Relaxed surfaces of LaCa4Cu4O8Cl2 (I4/mmm)

Miller indices refer to the conventional cell with roughly a = 3.9 Å, c = 34.3 Å. A slab's termination, or an adsorbate's site, needn't be the most stable one. Unless it was free, the lattice is the bulk crystal's, which may come from another functional.

A (001) slab (8 Ca, 4 Cl, 8 Cu, 2 La and 16 O atoms), relaxed in r2SCAN+rVV10:
38
Lattice="5.4996 0 0 0 5.4996 0 0 0 30.564" pbc="T T F"
Cl 0 0 7.751
Cl 2.75 2.75 7.751
Ca 2.75 0 8.958
Ca 0 2.75 8.958
Cu 0 0 10.549
O 1.375 1.375 10.494
O 4.125 1.375 10.494
Cu 2.75 2.75 10.549
O 1.375 4.125 10.494
O 4.125 4.125 10.494
Ca 2.75 0 11.997
Ca 0 2.75 11.997
Cu 0 0 13.571
Cu 2.75 2.75 13.571
O 1.375 1.375 13.659
O 4.125 1.375 13.659
O 1.375 4.125 13.659
O 4.125 4.125 13.659
La 2.75 0 15.282
La 0 2.75 15.282
O 1.375 1.375 16.905
O 4.125 1.375 16.905
O 1.375 4.125 16.905
O 4.125 4.125 16.905
Cu 0 0 16.993
Cu 2.75 2.75 16.993
Ca 2.75 0 18.568
Ca 0 2.75 18.568
Cu 0 0 20.015
Cu 2.75 2.75 20.015
O 1.375 1.375 20.07
O 4.125 1.375 20.07
O 1.375 4.125 20.07
O 4.125 4.125 20.07
Ca 2.75 0 21.606
Ca 0 2.75 21.606
Cl 0 0 22.813
Cl 2.75 2.75 22.813

A (103) slab (24 Ca, 12 Cl, 24 Cu, 6 La and 48 O atoms), relaxed in r2SCAN+rVV10:
114
Lattice="7.7777 0 0 1.9444 17.8615 0 0 0 26.6668" pbc="T T F"
La 7.779 14.76 7.853
Cu 1.952 9.229 8.239
Cu 5.831 9.226 8.24
O 3.892 9.051 8.32
O 7.78 9.12 8.343
O 6.085 16.212 8.286
O 9.469 16.219 8.288
Cl 3.901 4.592 8.548
Cl 7.78 4.608 8.535
Ca 3.893 17.509 8.842
O 7.78 12.7 8.937
Ca 7.773 17.856 8.935
Cu 1.982 12.341 8.977
Cu 5.798 12.342 8.977
O 3.865 1.34 9.232
O 7.782 1.363 9.24
O 3.889 12.283 9.198
Ca 3.888 7.223 9.707
Ca 7.785 7.23 9.693
Ca 1.947 2.806 9.751
Ca 5.849 2.994 9.865
O 1.946 8.681 10.149
O 5.837 8.675 10.15
Cu 1.959 15.586 10.079
Cu 5.818 15.582 10.079
O 7.777 15.478 10.175
O 3.889 15.654 10.164
Ca 3.891 10.178 10.404
Ca 7.78 10.138 10.457
Cu 3.875 0.674 11.015
Cu 7.784 0.677 11.017
O 1.94 0.703 11.051
O 5.83 0.74 11.09
O 1.868 11.731 11.057
O 5.911 11.729 11.057
Cl 1.939 5.676 11.166
Cl 5.844 5.672 11.169
La 3.889 13.32 11.338
La 7.778 13.293 11.429
O 1.982 14.852 11.882
O 5.795 14.853 11.883
O 3.892 8.197 11.968
O 7.78 8.226 11.969
Cu 1.952 8.27 11.995
Cu 5.831 8.274 11.997
Cl 3.885 3.201 12.066
Cl 7.783 3.199 12.079
Ca 3.887 16.489 12.415
Ca 7.775 16.497 12.423
O 3.889 0.017 12.836
O 7.772 0.014 12.836
O 3.89 11.246 12.843
Cu 1.951 11.144 12.875
Cu 5.828 11.144 12.875
O 7.778 11.217 12.965
Ca 3.885 6.164 13.303
Ca 7.786 6.156 13.292
Ca 1.949 1.538 13.364
Ca 5.825 1.546 13.374
O 7.777 14.346 13.702
O 1.945 7.685 13.831
O 5.839 7.687 13.83
O 3.888 14.317 13.824
Cu 1.95 14.419 13.792
Cu 5.826 14.419 13.792
Ca 7.78 9.066 14.244
Ca 3.891 9.074 14.251
Cl 1.948 4.501 14.601
Cl 5.828 4.502 14.588
Cu 1.947 17.289 14.669
Cu 5.826 17.293 14.671
O 7.776 17.337 14.698
O 3.885 17.366 14.698
O 1.983 10.71 14.784
O 5.795 10.711 14.784
La 7.777 12.27 15.237
La 3.889 12.243 15.329
Cl 3.894 2.025 15.501
Cl 7.767 2.029 15.498
O 3.893 6.998 15.616
O 7.781 6.961 15.577
O 1.867 13.834 15.61
O 5.91 13.832 15.609
Cu 1.959 7.027 15.652
Cu 5.827 7.024 15.65
Ca 7.776 15.425 16.21
Ca 3.886 15.385 16.263
O 3.889 9.909 16.503
O 7.778 10.085 16.492
O 1.941 16.888 16.517
O 5.831 16.882 16.518
Cu 1.96 9.981 16.588
Cu 5.819 9.977 16.587
Ca 7.762 4.707 16.802
Ca 3.886 4.895 16.916
Ca 1.946 0.478 16.96
Ca 5.826 0.471 16.974
O 5.829 6.339 17.427
O 1.968 6.361 17.435
O 3.888 13.28 17.469
Ca 7.782 7.707 17.732
O 7.775 12.863 17.73
Cu 1.98 13.221 17.69
Cu 5.796 13.222 17.69
Ca 3.885 8.054 17.824
Cl 1.932 3.109 18.119
Cl 5.831 3.093 18.132
O 7.775 16.443 18.324
O 3.886 16.512 18.347
O 6.086 9.344 18.379
O 1.693 9.351 18.381
Cu 1.947 16.337 18.427
Cu 5.826 16.334 18.428
La 7.776 10.803 18.814

A (101) slab (24 Ca, 12 Cl, 24 Cu, 6 La and 48 O atoms), relaxed in r2SCAN+rVV10 with the first 38 atoms held:
114
Lattice="7.7777 0 0 -1.9444 16.9938 0 0 0 26.8589" pbc="T T F"
O 1.944 1.166 11.683
O 5.833 1.166 11.683
Cu 0 1.258 11.694
Cu 3.889 1.258 11.694
Cu 0 4.228 12.036
Cu 3.889 4.228 12.036
O 1.944 4.306 12.045
O 5.833 4.306 12.045
Cl 0 6.968 12.352
Cl 3.889 6.968 12.352
Ca 0 10.031 12.704
Ca 3.889 10.031 12.704
O 1.944 11.575 12.882
O 5.833 11.575 12.882
Ca 0 13.059 13.053
Ca 3.889 13.059 13.053
O 1.944 14.716 13.244
O 5.833 14.716 13.244
La 0 16.326 13.429
La 3.889 16.326 13.429
O 0 0.943 13.615
O 3.889 0.943 13.615
Ca 1.944 2.6 13.806
Ca 5.833 2.6 13.806
O 0 4.084 13.977
O 3.889 4.084 13.977
Ca 1.944 5.628 14.155
Ca 5.833 5.628 14.155
Cl 1.944 8.691 14.507
Cl 5.833 8.691 14.507
O 0 11.353 14.814
Cu 1.944 11.431 14.823
O 3.889 11.353 14.814
Cu 5.833 11.431 14.823
Cu 1.944 14.401 15.165
Cu 5.833 14.401 15.165
O 0 14.493 15.176
O 3.889 14.493 15.176
Cu 0.001 1.793 7.733
Cu 3.889 1.793 7.733
O 1.945 1.58 7.881
O 5.834 1.58 7.881
Cu 0 4.732 8.193
Cu 3.889 4.732 8.193
O 1.945 4.796 8.309
O 5.834 4.796 8.309
Cl 0 7.671 8.463
Cl 3.889 7.671 8.463
O 1.943 11.854 9.007
O 5.832 11.854 9.007
Ca 0 10.348 9.121
Ca 3.888 10.348 9.121
O 1.944 15.137 9.319
O 5.833 15.137 9.319
Ca 0.002 13.49 9.369
Ca 3.891 13.49 9.369
La 0 16.877 9.452
La 3.889 16.877 9.452
O 0 1.361 9.808
O 3.889 1.361 9.808
Ca 1.945 3.108 9.858
Ca 5.834 3.108 9.858
O 0 4.558 10.162
O 3.889 4.558 10.162
Ca 1.944 6.159 10.152
Ca 5.833 6.159 10.152
Cl 1.944 9.134 10.797
Cl 5.833 9.134 10.797
O 0 11.794 10.976
Cu 1.944 11.824 10.96
O 3.889 11.794 10.976
Cu 5.833 11.824 10.96
O 0 14.9 11.306
Cu 1.944 14.888 11.261
O 3.889 14.9 11.306
Cu 5.833 14.888 11.261
Cu 0 0.771 15.598
O 1.944 0.759 15.553
Cu 3.889 0.771 15.598
O 5.833 0.759 15.553
Cu 0 3.835 15.899
Cu 3.889 3.835 15.899
O 1.945 3.864 15.883
O 5.833 3.864 15.883
Cl 0 6.525 16.062
Cl 3.889 6.525 16.062
Ca 0 9.5 16.707
Ca 3.889 9.5 16.707
O 1.944 11.101 16.697
O 5.833 11.101 16.697
Ca 0 12.55 17.001
Ca 3.888 12.55 17.001
O 1.944 14.297 17.051
O 5.833 14.297 17.051
La 0 15.775 17.407
La 3.889 15.775 17.407
O 0.001 0.522 17.54
O 3.889 0.522 17.54
Ca 1.943 2.169 17.489
Ca 5.831 2.169 17.489
Ca 1.945 5.311 17.738
Ca 5.834 5.311 17.738
O 0.001 3.805 17.852
O 3.89 3.805 17.852
Cl 1.945 7.988 18.396
Cl 5.834 7.988 18.396
O 0 10.863 18.55
O 3.889 10.863 18.55
Cu 1.944 10.926 18.665
Cu 5.833 10.926 18.665
O -0.001 14.079 18.978
O 3.888 14.079 18.978
Cu 1.944 13.865 19.126
Cu 5.833 13.865 19.126

A (101) slab (24 Ca, 12 Cl, 24 Cu, 6 La and 48 O atoms), relaxed in r2SCAN+rVV10:
114
Lattice="7.7777 0 0 -1.9444 16.9938 0 0 0 27.2299" pbc="T T F"
La 0.001 16.649 7.891
O 0.225 1.197 8.045
O 3.666 1.197 8.045
Ca 5.835 2.375 8.363
Ca 1.945 2.844 8.455
O 0.066 4.382 8.494
O 3.824 4.382 8.495
Cl 1.94 8.536 8.801
Cl 5.84 8.456 8.794
Ca 5.834 5.651 8.923
Ca 1.945 5.818 9.032
Cu 1.95 11.522 9.172
Cu 5.827 11.525 9.171
O 3.891 11.378 9.259
O -0.002 11.469 9.261
O 0 14.85 9.283
Cu 1.983 14.45 9.389
Cu 5.796 14.449 9.388
O 3.889 14.503 9.616
Cu -0.013 0.86 9.943
Cu 3.904 0.86 9.943
O 1.945 0.792 10.015
O 5.834 0.899 10.028
O 5.834 3.851 10.345
Cu -0.008 3.879 10.385
Cu 3.898 3.879 10.384
O 1.945 3.936 10.486
Ca -0.01 9.591 10.645
Ca 3.898 9.587 10.691
Cl -0.025 6.528 10.88
Cl 3.915 6.529 10.878
O 1.93 11.104 11.109
O 5.848 11.096 11.107
Ca 3.888 12.615 11.206
Ca 0.001 12.579 11.27
O 1.875 14.26 11.544
O 5.903 14.257 11.545
La 0 15.839 11.648
La 3.889 15.844 11.55
O -0.015 0.467 11.845
O 3.905 0.465 11.845
Ca 1.945 2.145 12.139
Ca 5.834 2.13 12.13
O -0.03 3.586 12.298
O 3.921 3.582 12.296
Ca 1.943 5.175 12.617
Ca 5.834 5.159 12.612
Cl 1.94 8.287 12.735
Cl 5.837 8.293 12.752
O 3.888 10.926 12.989
O 0 10.957 13.035
Cu 1.95 10.974 12.998
Cu 5.827 10.973 12.999
Cu 1.95 13.993 13.437
Cu 5.827 13.992 13.437
O 3.889 14.065 13.407
O 0 14.073 13.502
O 1.944 0.251 13.728
Cu -0.006 0.331 13.793
Cu 3.895 0.332 13.793
O 5.833 0.259 13.823
Cu -0.006 3.35 14.232
O 1.945 3.367 14.195
Cu 3.895 3.352 14.231
O 5.834 3.398 14.241
Cl 0.004 6.038 14.495
Cl 3.885 6.031 14.478
Ca 0.001 9.149 14.613
Ca 3.888 9.165 14.618
O 1.974 10.738 14.932
O 5.801 10.742 14.934
Ca -0.001 12.179 15.091
Ca 3.888 12.195 15.1
O 1.96 13.857 15.385
O 5.817 13.859 15.385
La 0 15.478 15.582
O 0.069 0.064 15.685
O 3.819 0.067 15.685
La 3.889 15.473 15.68
Ca 1.944 1.745 15.96
Ca 5.834 1.709 16.024
O 0.014 3.22 16.121
O 3.874 3.228 16.123
Cl 1.969 7.796 16.35
Cl 5.807 7.795 16.352
Ca 5.824 4.737 16.539
Ca 1.954 4.733 16.585
O -0.001 10.388 16.744
Cu 1.952 10.445 16.845
Cu 5.824 10.445 16.845
O 3.888 10.473 16.885
O 3.888 13.425 17.202
O -0.001 13.532 17.215
Cu 1.958 13.464 17.287
Cu 5.819 13.464 17.287
O 3.888 16.815 17.614
Cu 1.982 16.869 17.841
Cu 5.795 16.868 17.841
O 0 16.468 17.947
O 1.947 2.855 17.969
O 5.831 2.946 17.97
Cu -0.006 2.802 18.058
Cu 3.895 2.799 18.059
Ca 0 8.506 18.198
Ca 3.888 8.673 18.307
Cl 0.005 5.788 18.429
Cl 3.882 5.868 18.436
O 1.878 9.942 18.735
O 5.898 9.942 18.735
Ca -0.001 11.48 18.775
Ca 3.887 11.949 18.867
O 1.719 13.127 19.185
O 6.056 13.127 19.185
La -0.001 14.668 19.339

A (107) slab (32 Ca, 16 Cl, 32 Cu, 8 La and 64 O atoms), relaxed in r2SCAN+rVV10 with the first 60 atoms held:
152
Lattice="7.7777 0 0 1.9444 21.6856 0 0 0 27.3287" pbc="T T F"
Cu 1.944 5.934 11.427
Cu 5.833 5.934 11.427
Cl 3.889 15.595 11.723
Cl 7.778 15.595 11.723
O 1.944 9.543 11.839
O 5.833 9.543 11.839
La 3.889 3.38 11.865
La 7.778 3.38 11.865
O 3.889 18.901 11.891
O 7.778 18.901 11.891
Cl 1.944 12.85 12.007
Cl 5.833 12.85 12.007
Cu 1.944 0.825 12.303
Cu 5.833 0.825 12.303
O 3.889 0.897 12.361
O 7.778 0.897 12.361
Ca 3.889 10.754 12.815
Ca 7.778 10.754 12.815
Ca 1.944 20.064 12.828
Ca 5.833 20.064 12.828
O 1.944 4.642 12.883
O 5.833 4.642 12.883
Cu 1.944 8.262 13.304
Cu 5.833 8.262 13.304
O 3.889 8.323 13.353
O 7.778 8.323 13.353
O 1.944 17.681 13.404
O 5.833 17.681 13.404
Cu 3.889 17.742 13.454
Cu 7.778 17.742 13.454
Ca 3.889 5.94 13.929
Ca 7.778 5.94 13.929
Ca 1.944 15.25 13.942
Ca 5.833 15.25 13.942
O 3.889 21.362 13.875
O 7.778 21.362 13.875
O 3.889 3.421 14.396
O 7.778 3.421 14.396
Cu 1.944 3.493 14.454
Cu 5.833 3.493 14.454
Cl 3.889 13.154 14.75
Cl 7.778 13.154 14.75
La 3.889 0.939 14.892
La 7.778 0.939 14.892
O 1.944 7.103 14.867
O 5.833 7.103 14.867
O 3.889 16.46 14.918
O 7.778 16.46 14.918
Cl 1.944 10.409 15.035
Cl 5.833 10.409 15.035
Cu 3.889 20.07 15.331
Cu 7.778 20.07 15.331
O 1.944 20.142 15.389
O 5.833 20.142 15.389
Ca 3.889 8.313 15.842
Ca 7.778 8.313 15.842
O 1.944 2.201 15.91
O 5.833 2.201 15.91
Ca 1.944 17.623 15.855
Ca 5.833 17.623 15.855
O 1.944 4.811 8.016
O 5.833 4.811 8.016
Ca 3.889 10.65 8.093
Ca 7.777 10.65 8.093
Ca 1.944 19.978 8.225
Ca 5.833 19.978 8.225
Cu 1.944 8.38 8.325
O 3.889 8.396 8.28
Cu 5.833 8.38 8.325
O 7.778 8.396 8.28
Cl 3.889 17.987 8.507
Cl 7.778 17.987 8.507
La 3.889 5.781 8.712
La 7.778 5.781 8.712
O 1.944 11.709 8.658
O 5.833 11.709 8.658
O 3.889 21.251 8.763
O 7.778 21.251 8.763
Cl 1.944 14.974 8.992
Cl 5.833 14.974 8.992
Cu 1.944 3.349 9.249
Cu 5.833 3.349 9.249
O 3.889 3.272 9.413
O 7.778 3.272 9.413
Ca 3.889 0.892 9.859
Ca 7.778 0.892 9.859
Ca 3.889 13.253 9.883
Ca 7.778 13.253 9.883
O 1.944 7.124 9.96
O 5.833 7.124 9.96
Cu 1.944 10.675 10.286
Cu 5.833 10.675 10.286
O 3.889 10.791 10.375
O 7.778 10.791 10.375
O 1.944 20.102 10.426
O 5.833 20.102 10.426
Cu 3.889 20.172 10.427
Cu 7.778 20.172 10.427
O 1.944 2.082 10.769
O 5.833 2.082 10.769
Ca 3.889 8.313 10.876
Ca 7.778 8.313 10.876
Ca 1.944 17.59 10.965
Ca 5.833 17.59 10.965
O 3.889 5.828 11.351
O 7.778 5.828 11.351
Cu 1.944 5.81 16.272
Cu 5.833 5.81 16.272
O 3.889 5.889 16.309
O 7.778 5.889 16.309
O 1.944 15.223 16.362
O 5.833 15.223 16.362
Cu 3.889 15.321 16.436
Cu 7.778 15.321 16.436
O 3.889 18.855 16.77
O 7.778 18.856 16.77
Ca 3.889 3.378 17.045
Ca 7.778 3.378 17.045
Ca 1.944 12.707 17.032
Ca 5.833 12.707 17.032
O 3.889 0.963 17.295
O 7.778 0.963 17.295
Cu 1.944 0.957 17.489
Cu 5.833 0.957 17.489
O 1.944 4.697 17.79
O 5.833 4.697 17.79
Cl 3.889 10.867 17.775
Cl 7.778 10.867 17.775
O 3.889 14.244 17.98
O 7.778 14.244 17.98
La 1.944 20.172 18.039
La 5.833 20.172 18.039
Cl 1.944 7.904 18.238
Cl 5.833 7.904 18.238
Cu 3.889 17.57 18.383
Cu 7.778 17.57 18.383
O 1.944 17.584 18.452
O 5.833 17.584 18.452
Ca 3.889 5.882 18.638
Ca 7.778 5.882 18.638
Ca 1.944 15.247 18.746
Ca 5.833 15.247 18.746
O 3.889 21.177 18.69
O 7.778 21.177 18.69
Cu 1.944 3.573 19.444
Cu 5.833 3.573 19.444
O 3.889 3.74 19.389
O 7.778 3.74 19.389
Cu 3.889 12.879 19.393
Cu 7.777 12.879 19.393
O 1.944 13.063 19.397
O 5.833 13.063 19.397

A (107) slab (32 Ca, 16 Cl, 32 Cu, 8 La and 64 O atoms), relaxed in r2SCAN+rVV10 with the first 58 atoms held:
152
Lattice="7.7777 0 0 1.9444 21.6856 0 0 0 27.7498" pbc="T T F"
Ca 3.889 3.26 11.81
Ca 7.778 3.26 11.81
Ca 3.889 15.635 11.797
Ca 7.778 15.635 11.797
O 1.944 9.523 11.865
O 5.833 9.523 11.865
Cu 1.944 13.143 12.286
Cu 5.833 13.143 12.286
O 3.889 13.205 12.335
O 7.778 13.205 12.335
Cu 1.944 0.938 12.436
O 3.889 0.877 12.387
Cu 5.833 0.938 12.436
O 7.778 0.877 12.387
O 1.944 4.558 12.857
O 5.833 4.558 12.857
Ca 3.889 10.822 12.912
Ca 7.778 10.822 12.912
Ca 1.944 20.132 12.925
Ca 5.833 20.132 12.925
O 3.889 8.303 13.379
O 7.778 8.303 13.379
Cu 1.944 8.375 13.437
Cu 5.833 8.375 13.437
Cl 3.889 18.036 13.733
Cl 7.778 18.036 13.733
O 1.944 11.984 13.849
O 5.833 11.984 13.849
La 3.889 5.82 13.875
La 7.778 5.82 13.875
O 3.889 21.342 13.901
O 7.778 21.342 13.901
Cl 1.944 15.291 14.017
Cl 5.833 15.291 14.017
Cu 1.944 3.266 14.313
Cu 5.833 3.266 14.313
O 3.889 3.338 14.371
O 7.778 3.338 14.371
Ca 3.889 0.819 14.838
Ca 7.778 0.819 14.838
Ca 3.889 13.194 14.825
Ca 7.778 13.194 14.825
O 1.944 7.082 14.892
O 5.833 7.082 14.892
Cu 1.944 10.703 15.314
Cu 5.833 10.703 15.314
O 3.889 10.764 15.363
O 7.778 10.764 15.363
O 1.944 20.122 15.414
O 5.833 20.122 15.414
Cu 3.889 20.183 15.464
Cu 7.778 20.183 15.464
O 1.944 2.117 15.885
O 5.833 2.117 15.885
Ca 3.889 8.381 15.939
Ca 7.778 8.381 15.939
Ca 1.944 17.691 15.952
Ca 5.833 17.691 15.952
Cl 1.941 18.802 7.419
Cl 5.837 18.785 7.418
La 7.778 10.856 7.956
O 1.947 4.634 8.163
O 5.831 4.633 8.163
Cu 1.985 8.248 8.196
Cu 5.792 8.25 8.194
O 7.776 8.575 8.207
O 3.889 8.031 8.272
Ca 3.889 5.537 8.635
Ca 7.777 5.44 8.729
O 1.718 12.054 8.89
O 6.06 12.055 8.89
Ca 3.886 17.929 8.956
Ca 7.781 17.933 8.966
Cu 1.956 15.523 9.233
Cu 5.822 15.526 9.234
O 3.889 15.687 9.303
O 7.778 15.692 9.338
Cu 1.954 3.282 9.367
Cu 5.824 3.282 9.367
O 3.889 3.139 9.5
O 7.778 3.151 9.498
Ca 3.889 13.052 9.737
O 1.888 7.066 9.94
O 5.889 7.065 9.941
Ca 3.889 0.916 10.009
Ca 7.778 0.921 10.011
Ca 7.778 13.317 9.986
O 7.778 10.706 10.392
Cu 1.959 10.833 10.384
Cu 5.819 10.833 10.384
Cl 3.888 20.508 10.391
Cl 7.778 20.508 10.393
O 3.889 10.838 10.494
La 3.889 8.292 10.673
O 1.945 1.988 10.819
O 5.833 1.988 10.819
La 7.777 8.235 10.779
O 1.947 14.426 10.911
O 5.831 14.427 10.911
Cl 1.946 17.772 11.05
Cl 5.832 17.774 11.049
Cu 1.946 5.723 11.283
Cu 5.832 5.723 11.284
O 3.888 5.76 11.341
O 7.778 5.699 11.367
O 3.889 5.941 16.383
O 7.778 5.881 16.408
Cu 1.943 5.918 16.466
Cu 5.835 5.918 16.466
Cl 3.888 15.554 16.7
Cl 7.779 15.553 16.701
O 3.886 18.9 16.839
O 7.78 18.899 16.839
O 1.944 9.653 16.931
O 5.833 9.653 16.931
La 3.889 3.405 16.971
La 7.777 3.349 17.076
O 7.778 0.803 17.255
Cu 1.93 0.808 17.366
Cu 5.848 0.807 17.366
O 3.889 0.935 17.358
Cl 1.945 12.818 17.359
Cl 5.833 12.818 17.357
Ca 3.888 10.72 17.739
Ca 7.778 10.724 17.74
O 2 4.574 17.81
O 5.778 4.576 17.809
Ca 5.833 20.009 17.763
Ca 1.944 20.275 18.013
O 7.778 8.501 18.25
O 3.889 8.49 18.252
Cu 1.935 8.359 18.383
Cu 5.842 8.359 18.383
O 1.944 17.64 18.447
O 5.833 17.634 18.412
Cu 3.878 17.804 18.517
Cu 7.788 17.8 18.516
Ca 1.947 15.397 18.794
Ca 5.83 15.393 18.783
O 4.115 21.272 18.86
O 7.55 21.271 18.86
Ca 3.889 6.201 19.021
Ca 7.777 6.104 19.115
O 3.89 3.066 19.543
O 7.777 3.61 19.478
Cu 1.903 3.393 19.554
Cu 5.874 3.39 19.556
O 1.942 7.007 19.586
O 5.835 7.007 19.587
La 3.888 0.784 19.793
Cl 3.892 14.525 20.331
Cl 7.774 14.541 20.332
